Relaxed surfaces of MnSe2Cs2 (Ibam)

Miller indices refer to the conventional cell with roughly a = 37.5 Å, b = 14.2 Å, c = 6.6 Å. A slab's termination, or an adsorbate's site, needn't be the most stable one. Unless it was free, the lattice is the bulk crystal's, which may come from another functional.

A (110) slab (16 Cs, 8 Mn and 16 Se atoms), relaxed in r2SCAN+rVV10:
40
Lattice="6.5495 0 0 3.2748 19.7487 0 0 0 30.3773" pbc="T T F"
Cs 3.275 13.917 8.065
Se 6.549 13.526 9.271
Cs 6.549 9.865 10.076
Se 3.275 11.083 10.394
Cs 3.275 7.479 11.133
Mn 4.916 12.92 11.114
Mn 8.183 12.92 11.114
Se 3.274 14.764 11.65
Cs 6.549 16.128 11.965
Se 6.55 6.899 12.275
Cs 6.55 3.161 12.714
Se 6.55 12.282 12.965
Se 3.275 4.357 13.202
Cs 3.274 0.748 13.544
Cs 3.275 11.341 14.034
Mn 1.616 6.106 14.062
Mn 4.934 6.106 14.062
Se 3.274 19.694 14.548
Se 3.275 7.83 14.897
Cs 3.274 15.723 15.106
Cs 6.55 9.234 15.271
Se 6.549 17.127 15.481
Se 6.55 5.263 15.83
Cs 6.549 13.617 16.344
Mn 4.89 18.851 16.315
Mn 8.208 18.851 16.315
Cs 3.275 4.46 16.834
Se 3.274 0.852 17.176
Se 3.275 12.676 17.412
Cs 6.549 2.048 17.663
Se 3.274 18.058 18.103
Cs 3.275 8.83 18.413
Se 6.55 10.193 18.728
Cs 6.549 17.478 19.244
Mn 4.908 12.037 19.263
Mn 8.191 12.037 19.264
Se 6.55 13.875 19.983
Cs 3.275 15.092 20.302
Se 3.275 11.431 21.106
Cs 6.55 11.041 22.312

A (310) slab (32 Cs, 16 Mn and 32 Se atoms), relaxed in r2SCAN+rVV10:
80
Lattice="6.5495 0 0 3.2748 28.3102 0 0 0 40.0581" pbc="T T F"
Cs 3.272 1.214 8.44
Se 6.547 1.426 9.682
Cs 6.528 9.521 10.175
Cs 6.546 4.966 10.868
Se 3.272 3.63 11.237
Se 3.254 9.395 11.427
Mn 1.632 1.742 11.598
Mn 4.913 1.742 11.599
Se 6.547 28.092 11.817
Cs 3.273 26.866 12.093
Cs 3.253 12.68 12.934
Se 6.528 11.455 13.223
Se 6.529 7.571 13.438
Mn 1.618 9.508 13.376
Mn 4.89 9.508 13.375
Se 6.547 2.046 13.527
Cs 3.256 6.185 13.791
Cs 6.548 25.176 14.074
Cs 3.272 1.758 14.911
Se 3.255 9.708 15.306
Se 3.274 25.144 15.357
Cs 6.531 4.847 15.878
Cs 6.532 9.639 16.703
Cs 6.548 0.323 16.873
Se 6.549 27.236 17.186
Se 3.256 4.519 17.25
Mn 4.89 25.323 17.304
Mn 8.208 25.323 17.304
Se 6.549 23.38 17.403
Cs 3.291 12.619 17.544
Cs 3.274 22.098 17.576
Cs 3.257 8.006 18.575
Se 6.568 12.47 18.932
Se 6.531 6.703 19.056
Mn 1.62 4.752 19.198
Mn 4.893 4.752 19.198
Se 3.274 25.451 19.259
Se 6.531 2.832 19.422
Cs 6.55 20.457 19.534
Cs 3.257 1.486 19.786
Cs 6.567 15.924 20.272
Cs 6.549 25.263 20.524
Se 3.293 14.578 20.636
Se 3.275 20.269 20.799
Mn 1.655 12.657 20.861
Mn 4.932 12.658 20.86
Se 3.293 10.707 21.002
Se 3.256 4.94 21.126
Cs 6.567 9.404 21.483
Cs 6.533 4.791 22.514
Cs 3.275 23.622 22.482
Se 6.55 22.34 22.655
Se 6.568 12.891 22.808
Mn 4.891 20.397 22.754
Mn 8.209 20.397 22.754
Se 6.55 18.484 22.872
Cs 3.277 17.086 23.185
Cs 3.292 7.771 23.355
Cs 3.293 12.563 24.18
Se 3.276 20.576 24.701
Se 6.57 7.702 24.752
Cs 6.552 15.652 25.147
Cs 6.551 20.544 25.984
Cs 6.569 11.225 26.267
Se 3.277 15.364 26.531
Se 3.295 9.839 26.62
Mn 1.657 7.902 26.683
Mn 4.934 7.902 26.683
Se 3.296 5.955 26.835
Cs 6.572 4.729 27.124
Cs 3.277 18.854 27.965
Se 6.552 17.628 28.241
Mn 4.911 15.668 28.46
Mn 8.192 15.668 28.46
Se 6.571 8.015 28.631
Se 6.552 13.78 28.821
Cs 3.278 12.444 29.191
Cs 3.296 7.889 29.883
Se 3.277 15.983 30.376
Cs 6.552 16.195 31.618

A (100) slab (16 Cs, 8 Mn and 16 Se atoms), relaxed in r2SCAN+rVV10:
40
Lattice="6.5495 0 0 0 14.3432 0 0 0 32.2765" pbc="T T F"
Cs 3.275 2.117 8.128
Cs 0 12.227 8.128
Se 0 1.364 9.12
Se 3.275 12.979 9.12
Mn 1.637 0 10.517
Mn 4.912 0 10.517
Cs 3.275 5.057 11.701
Cs 0 9.286 11.701
Se 3.275 1.413 11.847
Se 0 12.931 11.847
Se 0 5.808 12.87
Se 3.275 8.536 12.87
Cs 0 2.217 13.006
Cs 3.275 12.126 13.006
Mn 1.637 7.172 14.247
Mn 4.912 7.172 14.247
Cs 3.275 2.11 15.474
Cs 0 12.233 15.474
Se 3.275 5.753 15.591
Se 0 8.59 15.591
Se 0 1.418 16.685
Se 3.275 12.925 16.685
Cs 0 5.061 16.802
Cs 3.275 9.282 16.802
Mn 1.637 0 18.03
Mn 4.912 0 18.03
Cs 3.275 4.955 19.27
Cs 0 9.389 19.27
Se 3.275 1.364 19.406
Se 0 12.979 19.406
Se 0 5.759 20.43
Se 3.275 8.584 20.43
Cs 0 2.114 20.576
Cs 3.275 12.229 20.576
Mn 1.637 7.172 21.76
Mn 4.912 7.172 21.759
Se 3.275 5.808 23.156
Se 0 8.536 23.156
Cs 0 5.055 24.148
Cs 3.275 9.288 24.148

A (011) slab (32 Cs, 16 Mn and 32 Se atoms), relaxed in r2SCAN+rVV10 with the first 32 atoms held:
80
Lattice="15.7678 0 0 -7.8839 18.4006 0 0 0 27.1762" pbc="T T F"
Cs 8.442 1.252 11.485
Cs 0.604 4.669 11.506
Cs 8.411 8.635 11.471
Cs 0.695 12.227 11.548
Mn 5.844 3.707 12.099
Mn -2.04 7.183 12.099
Mn 5.844 11.218 12.099
Mn -2.04 14.694 12.099
Cs -4.776 12.227 12.65
Cs 3.246 1.252 12.712
Cs 11.083 4.669 12.691
Cs 3.276 8.635 12.726
Se 3.902 5.044 13.012
Se 11.742 8.526 12.992
Se 3.938 12.601 13.028
Se -3.987 16.075 13.01
Se -1.495 5.8 14.148
Se 6.43 2.325 14.167
Se 6.469 9.875 14.184
Se -1.459 13.356 14.164
Cs -0.833 9.765 14.45
Cs 7.219 6.174 14.527
Cs 7.128 13.731 14.485
Cs -0.803 17.149 14.464
Mn 4.483 3.707 15.078
Mn 12.367 7.183 15.078
Mn 4.483 11.218 15.078
Mn -3.401 14.694 15.078
Cs 1.748 6.174 15.629
Cs 9.8 9.765 15.705
Cs 1.839 13.731 15.67
Cs -5.999 17.149 15.691
Cs 1.333 17.298 7.72
Cs 1.891 9.877 8.124
Se 1.241 13.623 8.058
Se 9.015 2.374 8.16
Cs 10.053 5.817 8.193
Se 1.344 6.388 8.23
Se 9.123 9.856 8.241
Cs 9.965 13.179 8.304
Mn 7.219 3.392 9.33
Mn 7.237 10.855 9.347
Cs 4.562 6.167 9.401
Mn -0.555 7.064 9.434
Mn -0.575 14.4 9.37
Cs -3.283 9.678 9.548
Cs 4.353 13.638 9.727
Cs -3.272 17.214 9.684
Se 13.12 5.907 10.032
Se 5.062 9.933 10.005
Se -2.722 13.39 10.008
Se 5.145 2.324 10.088
Se 7.678 12.658 11.024
Se 7.756 5.074 11.113
Se -0.166 16.154 11.094
Se -0.162 8.73 11.243
Se 2.605 9.67 15.933
Se 2.609 2.247 16.082
Se -5.314 13.326 16.063
Se 10.533 5.742 16.152
Se 5.09 12.493 17.144
Se -2.702 16.076 17.088
Se 5.165 5.011 17.169
Se -2.619 8.467 17.171
Cs -1.91 4.762 17.449
Cs 5.715 1.186 17.493
Cs 5.726 8.723 17.628
Mn 2.998 11.336 17.742
Mn 3.018 4 17.806
Mn 10.974 7.545 17.829
Cs -2.119 12.234 17.776
Mn -4.776 15.009 17.846
Cs 8.246 5.222 18.872
Se 9.088 8.544 18.936
Se 1.099 12.012 18.947
Cs 8.158 12.584 18.983
Se -6.572 16.027 19.016
Se 1.202 4.777 19.118
Cs 0.552 8.523 19.052
Cs 1.11 1.103 19.456

A (010) slab (32 Cs, 16 Mn and 32 Se atoms), relaxed in r2SCAN+rVV10:
80
Lattice="6.5495 0 0 0 36.8011 0 0 0 28.0704" pbc="T T F"
Cs 3.442 5.338 7.86
Cs 0.167 31.463 7.86
Cs 0.172 9.843 8.355
Cs 3.447 26.958 8.355
Cs 3.467 12.455 8.477
Cs 0.2 17.086 8.549
Cs 3.475 19.716 8.549
Cs 0.192 24.346 8.477
Se 0.165 6.122 8.86
Se 3.44 30.679 8.86
Se 3.444 8.808 9.065
Se 0.169 27.994 9.065
Se 0.195 13.398 9.348
Se 3.47 23.404 9.348
Se 3.475 16.122 9.402
Se 0.2 20.679 9.402
Mn 1.801 7.327 10.375
Mn 5.083 7.33 10.378
Mn 1.808 29.471 10.378
Mn 5.076 29.474 10.375
Mn 1.817 14.732 10.771
Mn 5.129 14.732 10.774
Mn 1.855 22.069 10.774
Mn 5.092 22.07 10.771
Se 3.44 5.784 11.518
Se 0.165 31.017 11.518
Se 0.172 8.557 11.902
Se 3.447 28.245 11.902
Se 3.468 13.382 12.131
Se 0.193 23.419 12.131
Se 0.204 16.074 12.193
Se 3.479 20.727 12.193
Cs 0.145 4.638 12.306
Cs 3.42 32.163 12.306
Cs 3.432 9.823 12.555
Cs 0.157 26.978 12.555
Cs 3.483 17.174 12.87
Cs 0.209 19.627 12.87
Cs 0.175 12.214 13
Cs 3.45 24.587 13
Cs 3.099 6.186 15.071
Cs 6.374 30.615 15.071
Cs 6.341 1.226 15.201
Cs 3.066 35.575 15.201
Cs 6.393 8.578 15.516
Cs 3.118 28.223 15.516
Cs 3.129 13.763 15.764
Cs 6.404 23.038 15.764
Se 3.07 2.326 15.877
Se 6.356 5.018 15.94
Se 3.081 31.783 15.94
Se 6.345 34.475 15.877
Se 3.103 9.844 16.168
Se 6.378 26.957 16.168
Se 6.385 12.616 16.553
Se 3.11 24.185 16.553
Mn 1.458 3.669 17.3
Mn 4.695 3.668 17.296
Mn 1.42 33.133 17.296
Mn 4.732 33.132 17.3
Mn 1.473 11.074 17.696
Mn 4.741 11.07 17.692
Mn 1.467 25.731 17.692
Mn 4.748 25.728 17.696
Se 6.349 2.278 18.668
Se 3.08 5.003 18.722
Se 6.354 31.798 18.722
Se 3.074 34.523 18.668
Se 6.381 9.593 19.005
Se 3.106 27.208 19.005
Se 3.109 12.279 19.211
Se 6.384 24.523 19.211
Cs 3.075 1.315 19.522
Cs 6.35 35.486 19.522
Cs 6.357 5.946 19.593
Cs 3.082 30.855 19.593
Cs 3.103 8.558 19.715
Cs 6.377 28.243 19.715
Cs 6.382 13.062 20.21
Cs 3.108 23.739 20.21

A (130) slab (48 Cs, 24 Mn and 48 Se atoms), relaxed in r2SCAN+rVV10 with the first 70 atoms held:
120
Lattice="6.5495 0 0 3.2748 55.6656 0 0 0 33.6839" pbc="T T F"
Se 6.55 25.276 12.826
Cs 3.275 52.605 12.931
Cs 6.55 28.926 13.045
Se 3.275 22.58 13.182
Mn 1.637 8.971 13.546
Mn 4.912 8.971 13.546
Cs 3.275 26.509 13.546
Cs 6.55 47.562 13.672
Se 6.55 17.969 13.781
Cs 3.275 45.098 13.806
Se 6.55 51.589 13.882
Cs 6.55 21.608 14.03
Se 3.275 15.272 14.126
Se 3.275 48.874 14.147
Cs 3.275 19.125 14.353
Cs 6.55 40.236 14.59
Se 6.55 10.487 14.796
Se 6.55 44.09 14.817
Cs 3.275 37.753 14.912
Se 3.275 7.773 15.06
Cs 6.55 14.264 15.137
Se 3.275 41.393 15.161
Cs 3.275 11.799 15.27
Cs 6.55 32.853 15.397
Mn 4.912 50.39 15.397
Mn 8.187 50.39 15.397
Se 6.55 36.781 15.76
Cs 3.275 30.436 15.897
Cs 6.55 6.756 16.011
Se 3.275 34.085 16.117
Mn 4.912 42.942 16.364
Mn 8.187 42.942 16.364
Cs 6.55 25.371 16.469
Se 3.275 51.936 16.555
Se 6.55 29.289 16.691
Se 6.55 49.244 16.993
Se 3.275 26.597 17.129
Cs 6.55 53.161 17.215
Mn 4.912 35.591 17.319
Mn 8.187 35.591 17.319
Se 3.275 44.447 17.567
Cs 3.275 16.11 17.672
Cs 3.275 48.097 17.787
Se 6.55 41.752 17.923
Mn 4.912 28.142 18.287
Mn 8.187 28.142 18.287
Cs 6.55 45.68 18.287
Cs 6.55 11.068 18.413
Cs 3.275 8.603 18.547
Se 3.275 37.14 18.523
Se 6.55 15.094 18.624
Cs 3.275 40.78 18.771
Se 3.275 12.38 18.888
Se 6.55 34.443 18.867
Cs 6.55 38.296 19.094
Cs 6.55 3.742 19.331
Se 3.275 29.659 19.537
Se 6.55 7.595 19.558
Cs 3.275 1.259 19.654
Se 6.55 26.944 19.802
Se 3.275 4.898 19.903
Cs 3.275 33.435 19.878
Cs 6.55 30.97 20.012
Mn 1.637 13.896 20.138
Mn 4.912 13.896 20.138
Cs 3.275 52.024 20.138
Se 6.55 0.287 20.502
Cs 6.55 49.607 20.638
Cs 3.275 25.928 20.753
Se 6.55 53.257 20.858
Cs 6.549 32.968 8.022
Cs 3.274 28.474 8.855
Se 3.275 32.27 9.076
Cs 6.549 25.859 9.156
Se 6.549 29.588 9.46
Cs 3.275 21.128 9.744
Cs 6.55 18.493 10.086
Se 3.275 24.941 10.067
Se 6.55 22.221 10.442
Cs 3.275 13.744 10.749
Mn 4.909 31.158 10.661
Mn 8.19 31.158 10.661
Se 3.275 17.604 11.037
Cs 6.549 11.128 11.132
Se 6.55 14.874 11.384
Cs 3.275 6.531 11.496
Mn 1.653 23.769 11.629
Mn 4.896 23.769 11.629
Se 6.549 32.745 11.749
Se 3.275 10.178 11.979
Se 6.55 7.475 12.323
Se 3.275 30.033 12.259
Cs 3.274 33.961 12.423
Mn 1.62 16.42 12.582
Mn 4.93 16.42 12.582
Mn 1.655 6.447 21.102
Mn 4.894 6.447 21.102
Cs 3.275 44.571 21.261
Se 3.274 15.392 21.361
Se 3.275 48.499 21.425
Se 6.549 12.689 21.705
Se 6.55 45.788 21.935
Mn 4.896 54.764 22.055
Mn 8.203 54.764 22.055
Cs 6.549 16.336 22.188
Se 3.275 7.993 22.3
Se 6.549 5.263 22.647
Cs 3.275 11.739 22.552
Cs 6.549 9.123 22.935
Mn 4.909 47.374 23.023
Mn 8.19 47.375 23.023
Se 3.275 0.646 23.242
Cs 3.275 4.374 23.598
Se 3.275 53.592 23.617
Cs 6.549 1.739 23.939
Se 6.55 48.945 24.224
Cs 6.55 52.673 24.527
Se 3.275 46.263 24.608
Cs 3.275 50.058 24.829
Cs 6.55 45.565 25.661

A (031) slab (48 Cs, 24 Mn and 48 Se atoms), relaxed in r2SCAN+rVV10 with the first 46 atoms held:
120
Lattice="22.0574 0 0 -8.6426 20.2937 0 0 0 27.753" pbc="T T F"
Cs 0.314 2.745 11.718
Cs 16.223 6.834 11.69
Cs -2.183 18.87 11.84
Cs 0.545 12.021 12.052
Cs -5.792 16.139 12.132
Cs 12.839 3.764 12.201
Cs 6.691 7.852 12.174
Se -2.81 13.656 12.717
Se 15.911 1.219 12.788
Se 9.62 5.406 12.756
Se 3.474 9.472 12.752
Mn 13.59 0.216 12.911
Mn 7.324 4.358 12.911
Mn 1.14 8.446 12.911
Mn -5.126 12.588 12.911
Se 4.934 17.981 13.034
Se 7.26 1.835 13.066
Se 1.11 5.896 13.071
Se 16.856 10.038 13.105
Cs 3.861 3.571 13.649
Cs 1.389 19.81 13.621
Cs 13.403 11.808 13.69
Cs -2.382 7.592 13.771
Cs 12.305 7.418 13.982
Cs 18.577 3.202 14.063
Cs 6.061 11.439 14.104
Cs -0.11 15.494 14.132
Se 15.124 4.972 14.648
Se 8.812 9.114 14.682
Se 2.663 13.175 14.687
Se -3.654 17.323 14.719
Mn 15.048 2.422 14.842
Mn 8.782 6.564 14.842
Mn 2.598 10.652 14.842
Mn -3.667 14.794 14.842
Se 12.732 1.354 15.036
Se 6.448 5.538 15.001
Se 0.302 9.604 14.997
Se 16.068 13.791 14.965
Cs 3.231 7.158 15.579
Cs -2.917 11.247 15.552
Cs 7.071 19.164 15.621
Cs 9.377 2.989 15.701
Cs 3.463 16.434 15.913
Cs 9.608 12.265 16.035
Cs 15.756 8.176 16.063
Cs 14.11 11.824 8.018
Cs 3.853 3.546 8.196
Cs -2.408 7.532 8.237
Cs 1.373 19.543 8.231
Se 6.776 1.074 8.862
Se 0.52 5.094 8.879
Se 16.454 9.252 8.878
Cs -7.766 19.825 8.938
Se 4.154 17.111 8.952
Se -4.692 17.922 9.138
Se 1.153 13.823 9.184
Se 19.949 1.556 9.268
Mn -1.583 3.876 9.297
Mn 14.311 8.112 9.325
Mn -3.956 20.173 9.329
Se 13.713 5.785 9.352
Mn 2.008 16.011 9.42
Cs -1.928 15.515 9.603
Cs 16.641 3.08 9.796
Cs 3.027 7.292 10.049
Cs 10.659 7.319 9.952
Cs 6.833 19.098 10.119
Cs 9.434 2.906 10.22
Cs -2.973 11.246 10.203
Se 12.191 0.565 10.79
Se 5.922 4.761 10.801
Se 13.088 9.66 10.84
Se 15.622 12.94 10.797
Mn 5.88 2.226 10.932
Se -0.345 8.758 10.87
Se 3.467 1.327 10.963
Mn -0.342 6.255 10.991
Mn 15.535 10.445 10.97
Mn 3.394 18.319 11.019
Se 19.346 5.261 11.061
Se 0.965 17.456 11.168
Cs 4.156 14.632 11.679
Cs 5.766 0.378 16.074
Se 0.315 17.848 16.585
Se 12.633 9.749 16.692
Mn -2.115 16.985 16.734
Mn 16.444 4.565 16.783
Mn 10.264 8.755 16.762
Mn 4.042 12.784 16.821
Se 6.455 13.684 16.79
Se 18.892 5.35 16.913
Se 10.267 6.252 16.883
Se 16.357 2.07 16.956
Se 4 10.249 16.952
Se -2.268 14.446 16.963
Cs 0.488 12.104 17.534
Cs 12.895 3.764 17.55
Cs -5.553 16.206 17.634
Cs 6.895 7.718 17.704
Cs -0.737 7.691 17.801
Cs 15.339 11.931 17.957
Cs 3.207 19.788 18.15
Mn -0.728 19.293 18.333
Mn 17.668 6.898 18.428
Se -3.791 9.225 18.401
Mn 5.235 15.13 18.424
Mn 11.506 11.134 18.456
Se 12.03 13.454 18.485
Se 8.769 1.187 18.569
Se 5.972 17.382 18.615
Cs 9.045 15.479 18.815
Se -2.874 18.193 18.801
Se 15.526 5.758 18.875
Se 9.402 9.916 18.874
Se 3.146 13.936 18.891
Cs 12.33 7.478 19.516
Cs -0.093 15.761 19.522
Cs 6.069 11.464 19.557
Cs 17.869 3.186 19.735

A (121) slab (48 Cs, 24 Mn and 48 Se atoms), relaxed in r2SCAN+rVV10 with the first 49 atoms held:
120
Lattice="19.4245 0 0 -7.5039 18.5588 0 0 0 30.4819" pbc="T T F"
Cs 13.413 4.189 12.495
Mn 6.4 3.202 12.614
Cs 3.627 5.69 12.624
Se 4.267 1.798 12.702
Cs -0.614 4.125 12.985
Se -1.149 8.012 13.003
Mn 16.112 6.649 13.067
Cs 9.172 5.608 13.248
Se 8.564 9.35 13.179
Cs 13.339 11.691 13.413
Se 13.948 7.949 13.481
Mn 6.4 10.649 13.593
Se 4.236 9.287 13.657
Cs 3.701 13.174 13.675
Cs -0.54 11.609 14.036
Mn -3.313 14.096 14.046
Se -1.18 15.501 13.958
Cs 9.099 13.109 14.166
Cs 1.53 0.481 14.481
Se -5.445 15.43 14.493
Cs 6.852 0.426 14.903
Se 6.32 4.249 14.915
Mn 4.191 2.887 15.012
Se 16.003 5.002 14.987
Se 2.063 4.178 15.458
Mn 13.904 6.334 15.465
Cs 1.555 7.799 15.466
Se 11.805 4.923 15.582
Cs 11.268 8.919 15.613
Cs 6.827 7.749 15.842
Se 6.29 11.745 15.873
Cs -2.885 8.87 15.989
Mn 4.191 10.334 15.99
Se -3.393 12.49 15.998
Mn -5.521 13.781 16.443
Se 2.092 11.667 16.469
Se 11.775 12.419 16.541
Cs 11.243 16.242 16.552
Se 4.116 1.238 16.962
Cs -2.86 16.187 16.974
Cs 8.996 3.559 17.289
Mn 1.983 2.572 17.409
Cs -0.789 5.059 17.419
Se -0.15 1.168 17.497
Cs 14.394 3.494 17.78
Se 13.859 7.382 17.798
Mn 11.695 6.019 17.862
Cs 4.756 4.977 18.043
Se 4.147 8.719 17.974
Cs 15.043 7.343 7.935
Cs 3.891 5.459 8.156
Se 3.11 8.787 8.277
Cs -1.43 12.243 8.61
Mn 0.978 7.713 8.66
Se -1.234 8.748 8.797
Se 13.214 10.397 8.788
Se 8.785 10.126 8.919
Cs 7.879 13.72 8.952
Cs 3.893 12.197 9.119
Cs 10.955 0.842 9.342
Mn 10.973 11.088 9.349
Cs 13.549 13.747 9.521
Se 3.531 15.866 9.516
Cs 5.954 1.104 9.654
Mn 1.287 15.072 9.707
Se -0.925 16.151 9.732
Se 10.85 4.367 9.944
Se 0.982 5.729 10.141
Cs 6.084 8.487 10.448
Mn 8.666 3.686 10.548
Se 6.449 4.746 10.601
Mn -1.192 6.946 10.616
Cs 11.249 7.838 10.645
Se 16.138 5.598 10.783
Cs -3.655 9.706 11.107
Se 10.581 12.819 11.087
Se 0.993 13.06 11.152
Mn 8.655 11.039 11.255
Cs 1.565 9.54 11.422
Mn -1.06 14.468 11.635
Se 6.465 12.259 11.663
Se -3.21 13.163 11.688
Cs -3.733 16.904 11.797
Se 8.476 1.751 12.11
Cs 1.779 16.863 12.538
Cs 8.867 10.99 18.034
Se 9.546 7.402 18.328
Se -0.116 8.441 18.396
Mn 1.966 9.979 18.364
Cs -0.745 12.649 18.561
Se -5.598 14.855 18.743
Cs 14.536 11.076 18.904
Mn 11.706 13.459 18.859
Cs 4.699 12.378 19.085
Cs 8.972 18.264 19.121
Se 9.566 14.793 19.344
Cs -5.09 18.199 19.541
Se 1.916 3.704 19.679
Mn -0.161 2.264 19.895
Se 11.588 4.475 19.875
Mn 9.389 5.562 19.993
Cs 16.523 7.029 20.305
Se 17.004 3.363 20.383
Mn -0.303 9.861 20.455
Se 7.21 4.783 20.612
Cs 6.693 8.444 20.646
Cs 2.298 7.187 20.71
Se 1.865 10.953 20.661
Cs 12.057 8.361 20.799
Se 11.708 11.85 20.792
Mn 9.469 12.776 20.803
Se -2.474 10.348 21.229
Cs 4.72 2.621 21.445
Se 7.374 11.819 21.384
Se 0.011 0.487 21.685
Cs 12.089 15.448 21.927
Mn 17.214 1.423 21.959
Cs 7.04 15.281 22.223
Cs 13.822 3.166 22.3
Se 15.249 0.102 22.399

A (121) slab (48 Cs, 24 Mn and 48 Se atoms), relaxed in r2SCAN+rVV10 with the first 50 atoms held:
120
Lattice="19.4245 0 0 -7.5039 18.5588 0 0 0 30.5356" pbc="T T F"
Se 2.063 4.178 12.6
Mn 13.904 6.334 12.607
Cs 1.555 7.799 12.608
Se 11.805 4.923 12.725
Cs 11.268 8.919 12.756
Cs 6.827 7.749 12.985
Se 6.29 11.745 13.016
Cs -2.885 8.87 13.132
Mn 4.191 10.334 13.133
Se -3.393 12.49 13.14
Se 2.092 11.667 13.611
Mn -5.521 13.781 13.586
Se 11.775 12.419 13.683
Cs 11.243 16.242 13.695
Se 4.116 1.238 14.104
Cs -2.86 16.187 14.117
Cs 8.996 3.559 14.432
Se -0.15 1.168 14.64
Mn 1.983 2.572 14.552
Cs -0.789 5.059 14.562
Cs 14.394 3.494 14.923
Se 13.859 7.382 14.941
Mn 11.695 6.019 15.005
Se 4.147 8.719 15.116
Cs 4.756 4.977 15.185
Se 9.531 7.319 15.419
Cs 8.923 11.061 15.35
Mn 1.983 10.019 15.531
Se -0.181 8.657 15.595
Cs -0.716 12.544 15.613
Se -5.597 14.871 15.896
Cs 14.468 10.979 15.974
Mn 11.695 13.466 15.984
Cs 4.682 12.479 16.103
Se 9.563 14.8 16.431
Cs 9.034 18.41 16.419
Cs -5.068 18.355 16.841
Mn -0.225 2.257 16.949
Se 1.903 3.619 16.852
Se 11.586 4.371 16.924
Se 17.071 3.548 17.395
Mn 9.487 5.704 17.402
Cs -2.861 7.169 17.403
Se 7.388 4.293 17.52
Cs 6.851 8.289 17.551
Cs 2.411 7.119 17.78
Se 1.874 11.115 17.811
Cs 12.123 8.239 17.927
Mn -0.225 9.704 17.928
Se 11.615 11.86 17.935
Cs 3.545 11.106 7.692
Cs 11.367 8.807 8.11
Se 10.642 12.038 8.388
Se 1.431 13.728 8.54
Cs 1.153 17.301 8.584
Mn 8.474 11.127 8.778
Cs -3.729 16.695 8.757
Se 6.428 12.44 9.022
Se -2.886 13.129 8.984
Mn -0.747 14.188 9.399
Se 8.859 2.099 9.738
Se 4.354 1.748 9.854
Cs 13.086 3.868 9.855
Cs 3.887 5.843 9.857
Mn 6.573 2.747 10.117
Se -1.069 7.445 10.236
Se 8.334 9.063 10.166
Cs -0.604 4.033 10.349
Cs 13.56 11.829 10.329
Cs 9.183 5.559 10.433
Mn 16.09 6.716 10.515
Se 13.877 7.801 10.528
Mn 6.292 10.59 10.707
Cs -0.236 10.995 10.663
Se 4.103 9.311 10.792
Cs 3.777 13.587 11.173
Mn -3.142 14.153 11.24
Se -1.146 15.848 11.185
Cs 9.102 13.349 11.37
Cs 1.624 0.38 11.642
Se -5.364 15.429 11.645
Se 6.276 4.327 12.042
Se 15.819 4.725 11.984
Mn 4.19 2.863 12.14
Cs 7.126 0.387 12.48
Cs 6.552 15.651 18.056
Mn 9.488 13.175 18.396
Se 7.402 11.711 18.494
Se -2.141 11.314 18.551
Se 19.042 0.61 18.89
Cs 12.055 15.659 18.893
Cs 4.576 2.689 19.166
Mn 16.82 1.886 19.296
Se 14.825 0.191 19.351
Cs 9.902 2.452 19.362
Se 9.575 6.727 19.744
Mn 7.386 5.448 19.828
Cs 13.915 5.043 19.872
Se -0.199 8.237 20.007
Mn -2.412 9.322 20.021
Cs 4.495 10.479 20.103
Cs 0.118 4.209 20.207
Cs 14.282 12.005 20.187
Se 14.748 8.593 20.3
Se 5.344 6.975 20.37
Mn 7.105 13.291 20.419
Cs 9.791 10.195 20.679
Cs 0.592 12.17 20.68
Se 9.324 14.29 20.682
Se 4.819 13.939 20.798
Mn 14.426 1.851 21.136
Se 7.25 3.598 21.513
Se 16.564 2.91 21.551
Mn 5.204 4.911 21.758
Cs 9.904 17.902 21.778
Se 12.247 2.31 21.995
Cs 5.022 17.296 21.952
Se 3.037 4 22.147
Cs 2.311 7.231 22.426
Cs 10.134 4.932 22.844

A (301) slab (32 Cs, 16 Mn and 32 Se atoms), relaxed in r2SCAN+rVV10 with the first 32 atoms held:
80
Lattice="14.3432 0 0 -7.1716 20.859 0 0 0 29.3145" pbc="T T F"
Se 1.387 14.867 12.281
Cs 9.28 1.104 12.358
Mn 7.172 12.209 12.719
Se 5.779 2.051 12.864
Se 1.435 9.063 12.895
Cs 5.097 9.16 12.947
Cs -2.074 10.157 13.479
Se 8.607 10.253 13.531
Se -1.393 17.265 13.562
Mn 0 7.108 13.707
Cs 12.184 4.119 13.968
Se 8.558 4.45 14.144
Cs 2.108 18.212 14.068
Mn 0 15.276 14.356
Se 1.347 5.116 14.5
Cs 2.259 12.328 14.638
Cs 4.912 5.446 14.676
Se 5.824 12.658 14.815
Mn 7.172 2.499 14.959
Se -1.387 13.325 15.17
Cs -2.108 20.421 15.247
Cs 9.331 13.655 15.347
Mn 7.172 10.667 15.607
Se 8.564 0.509 15.752
Se -1.435 7.521 15.784
Cs 9.246 7.618 15.836
Cs 2.074 8.614 16.368
Se 5.737 8.711 16.419
Se 1.393 15.723 16.451
Mn 0 5.565 16.596
Se 5.785 2.907 17.033
Cs -2.108 16.67 16.956
Cs -2.019 7.549 8.138
Se 8.532 7.682 8.436
Cs 5.015 8.559 8.594
Se 1.521 8.217 8.857
Cs 5.442 2.801 9.331
Mn 7.669 5.789 9.574
Cs 9.348 10.692 9.806
Cs 1.727 11.6 9.979
Se 8.69 3.639 10.102
Se -1.607 10.535 10.173
Mn 7.08 13.534 10.173
Se 5.542 11.864 10.615
Se 1.179 18.882 10.704
Mn 0.015 8.636 10.799
Cs 2.112 5.624 11.016
Se 5.723 5.943 11.147
Cs -2.023 19.788 11.194
Se -1.278 6.563 11.631
Cs -2.132 13.781 11.614
Mn 0.251 16.936 11.696
Se 8.504 14.325 11.819
Cs 9.684 7.126 11.922
Mn 7.189 4.074 12.078
Cs 4.814 15.186 12.682
Cs 2.357 2.589 16.633
Mn -0.017 13.7 17.237
Cs -2.513 10.649 17.393
Se 13.011 3.449 17.496
Mn 6.921 0.839 17.618
Cs 9.304 3.993 17.701
Se 8.45 11.211 17.684
Cs 2.023 18.846 18.12
Se 1.449 11.831 18.168
Cs 5.059 12.15 18.298
Mn 7.157 9.139 18.516
Se -1.179 19.751 18.61
Se 1.63 5.91 18.7
Mn 0.092 4.241 19.142
Se 8.779 7.239 19.141
Se -1.519 14.135 19.212
Cs 5.444 6.174 19.335
Cs -2.177 7.083 19.509
Mn -0.497 11.985 19.741
Cs 1.73 14.973 19.984
Se 5.65 9.558 20.457
Cs 2.156 9.215 20.721
Se -1.36 10.092 20.878
Cs 9.191 10.225 21.177
